Relaxed point defects in MgZr4N5 (I4/m)

Each is one defect in a periodic cell, named by the atoms that it adds and removes. Nearby atoms may have rearranged, and its site needn't be the most stable one. Unless it was free, the lattice is the bulk crystal's, which may come from another functional.

One interstitial O atom (Mg8N40OZr32), relaxed in PBEsol with the lattice free:
81
Lattice="-7.1756 7.1752 0.0128 -7.1681 -0.0085 -9.051 -14.3436 -14.3749 -18.1097" pbc="T T T"
N -22.972 -10.088 -24.884
Zr -26.526 -6.461 -24.883
N -20.805 -9.37 -22.664
Zr -20.07 -11.537 -22.644
N -23.668 -7.906 -22.616
Zr -24.367 -5.751 -22.626
N -21.308 -7.291 -20.638
N -17.359 -12.841 -20.461
Mg -17.937 -10.781 -20.381
Zr -20.759 -9.327 -20.401
N -18.609 -8.653 -20.376
Zr -19.369 -6.468 -20.402
Zr -22.263 -5.082 -20.357
N -22.954 -2.923 -20.361
O -15.619 -13.77 -19.112
Zr -15.801 -10.01 -18.108
Zr -18.666 -8.643 -18.109
N -16.479 -7.878 -18.102
N -19.379 -6.493 -18.112
Zr -17.182 -5.769 -18.109
Zr -20.07 -4.342 -18.089
N -17.943 -3.622 -18.107
N -20.824 -2.146 -18.095
N -14.966 -11.958 -17.965
N -12.895 -11.473 -15.846
Zr -13.616 -9.321 -15.832
Zr -16.496 -7.926 -15.832
N -14.338 -7.193 -15.846
N -17.243 -5.737 -15.846
Zr -15.083 -5.066 -15.843
Mg -17.936 -3.612 -15.838
N -15.78 -2.923 -15.834
N -18.639 -1.465 -15.825
Zr -19.381 0.729 -15.832
Zr -11.49 -8.655 -13.594
Mg -14.33 -7.194 -13.634
N -12.152 -6.485 -13.616
N -15.038 -5.044 -13.568
Zr -12.89 -4.344 -13.59
N -17.937 -3.597 -13.594
Zr -15.787 -2.867 -13.565
N -13.647 -2.152 -13.579
N -16.481 -0.713 -13.564
Zr -17.176 1.436 -13.568
Zr -9.316 -7.921 -11.326
N -10.057 -5.734 -11.327
N -12.928 -4.305 -11.317
Mg -10.76 -3.602 -11.316
Zr -13.618 -2.154 -11.326
N -11.445 -1.463 -11.314
N -14.349 -0.013 -11.319
Zr -12.205 0.74 -11.328
Zr -15.086 2.124 -11.314
N -15.787 4.284 -11.295
N -7.867 -5.056 -9.053
Zr -11.53 -1.449 -9.051
Zr -10.012 1.444 -9.061
Zr -12.908 2.841 -9.058
N -13.656 5.023 -9.05
Zr -8.63 -2.882 -9.042
Mg -14.349 -0.007 -9.05
N -12.192 0.699 -9.047
N -10.762 3.57 -9.044
N -9.499 -0.96 -8.882
Mg -14.224 7.105 -8.94
N -5.718 -4.29 -6.798
Zr -6.415 -2.175 -6.776
Zr -9.322 -0.775 -6.766
N -7.18 -0.004 -6.789
N -10.049 1.43 -6.804
Zr -7.901 2.161 -6.776
Mg -10.753 3.584 -6.784
N -11.451 5.715 -6.784
N -3.587 -3.596 -4.529
Zr -4.337 -1.448 -4.532
Mg -7.174 -0.007 -4.53
N -5.037 0.688 -4.531
N -7.866 2.141 -4.515
Zr -8.61 4.333 -4.521
Zr -2.139 -0.736 -2.263
N -5.747 2.89 -2.267
